Relaxed structures: P42/mnm IrO2(100) on Fm-3m Mg2Ge(110)

2 cells of IrO2(100) on 1 of Mg2Ge(110), with [010] along [1-10]; the film is strained by +0.4% and +0.3% in the plane and −0.4% along its normal. The learned potential PET-MAD placed the film on the substrate, for up to three pairs of terminations. DFT then relaxed up to 6 Å on each side of the interface, with the rest of the substrate held and the rest of the film rigid, and the same atoms of each slab alone.

The interface (10 Ge, 12 Ir, 20 Mg and 24 O atoms), relaxed in r2SCAN+rVV10:
66
Lattice="4.4848 0 0 0 6.3425 0 0 0 48" pbc="T T F"
Ge 2.243 3.172 6.834
Mg 0.001 1.714 6.927
Mg 0.001 4.628 6.93
Ge 0 0 9.05
Mg 2.243 1.612 9.081
Mg 2.244 4.731 9.08
Mg 0 1.586 11.348
Ge 2.242 3.171 11.348
Mg 0 4.757 11.348
Ge 0 0 13.59
Mg 2.242 1.586 13.59
Mg 2.242 4.757 13.59
Mg 0 1.586 15.833
Ge 2.242 3.171 15.833
Mg 0 4.757 15.833
Ge 0 0 18.075
Mg 2.242 1.586 18.075
Mg 2.242 4.757 18.075
Mg 0 1.586 20.317
Ge 2.242 3.171 20.317
Mg 0 4.757 20.317
Mg 2.239 1.596 22.575
Mg 2.239 4.744 22.575
Ge 0 6.341 22.554
Mg 4.473 1.623 24.755
Mg 4.473 4.712 24.752
Ge 2.234 3.168 24.918
Ge 0.387 6.335 26.917
Mg 2.327 1.747 27.499
Mg 2.327 4.581 27.499
O 3.523 3.164 28.057
O 3.338 6.335 28.092
Ir 0.058 1.557 28.928
Ir 0.058 4.77 28.928
O 0.98 3.164 29.717
O 0.923 6.335 29.801
O 3.115 1.607 30.407
O 3.114 4.72 30.406
Ir 2.235 3.163 31.236
Ir 2.246 6.335 31.24
O 1.353 1.573 32.068
O 1.354 4.754 32.068
O 3.59 3.164 32.633
O 3.606 6.335 32.625
Ir 4.471 1.577 33.459
Ir 4.471 4.75 33.459
O 0.859 3.163 34.293
O 0.859 6.335 34.293
O 3.1 1.579 34.857
O 3.1 4.75 34.857
Ir 2.223 3.168 35.69
Ir 2.223 6.34 35.69
O 1.356 1.582 36.545
O 1.356 4.753 36.545
O 3.602 3.168 37.075
O 3.602 6.34 37.075
Ir 4.469 1.583 37.935
Ir 4.469 4.754 37.935
O 0.847 3.169 38.797
O 0.847 6.34 38.797
O 3.107 1.582 39.318
O 3.107 4.753 39.318
Ir 2.189 3.168 40.16
Ir 2.189 6.339 40.16
O 1.646 1.583 41.155
O 1.646 4.754 41.155

The slab of Fm-3m Mg2Ge(110) alone (10 Ge and 20 Mg atoms), relaxed in r2SCAN+rVV10:
30
Lattice="4.4848 0 0 0 6.3425 0 0 0 33.6" pbc="T T F"
Ge 2.243 3.172 6.688
Mg 0.001 1.714 6.78
Mg 0.001 4.628 6.783
Ge 0 0 8.903
Mg 2.243 1.612 8.934
Mg 2.244 4.731 8.933
Mg 0 1.586 11.201
Ge 2.242 3.171 11.201
Mg 0 4.757 11.201
Ge 0 0 13.443
Mg 2.242 1.586 13.443
Mg 2.242 4.757 13.443
Mg 0 1.586 15.686
Ge 2.242 3.171 15.686
Mg 0 4.757 15.686
Ge 0 0 17.928
Mg 2.242 1.586 17.928
Mg 2.242 4.757 17.928
Mg 0 1.586 20.171
Ge 2.242 3.171 20.171
Mg 0 4.757 20.171
Ge 4.484 0 22.39
Mg 2.241 1.575 22.418
Mg 2.241 4.767 22.418
Mg 4.482 1.557 24.673
Ge 2.24 3.171 24.707
Mg 4.483 4.785 24.673
Mg 2.239 1.458 26.825
Mg 2.24 4.883 26.825
Ge 4.482 -0.001 26.953

The strained slab of P42/mnm IrO2(100) alone (12 Ir and 24 O atoms), relaxed in r2SCAN+rVV10:
36
Lattice="4.4848 0 0 0 6.3425 0 0 0 26.88" pbc="T T F"
O 3.723 3.159 6.958
O 3.723 6.331 6.957
Ir 4.417 1.573 7.868
Ir 4.416 4.745 7.868
O 0.87 3.159 8.672
O 0.87 6.33 8.673
O 3.116 1.574 9.286
O 3.116 4.745 9.286
Ir 2.204 3.16 10.087
Ir 2.204 6.331 10.088
O 1.333 1.574 10.931
O 1.333 4.745 10.931
O 3.584 3.16 11.491
O 3.584 6.332 11.491
Ir 4.452 1.574 12.33
Ir 4.452 4.745 12.33
O 0.843 3.16 13.16
O 0.843 6.331 13.16
O 3.084 1.576 13.725
O 3.084 4.747 13.725
Ir 2.207 3.165 14.557
Ir 2.207 6.336 14.557
O 1.34 1.579 15.412
O 1.34 4.75 15.412
O 3.586 3.165 15.942
O 3.586 6.336 15.942
Ir 4.453 1.58 16.803
Ir 4.453 4.751 16.803
O 0.831 3.165 17.664
O 0.831 6.337 17.664
O 3.091 1.579 18.186
O 3.091 4.75 18.186
Ir 2.173 3.164 19.028
Ir 2.173 6.336 19.028
O 1.63 1.579 20.022
O 1.63 4.751 20.022
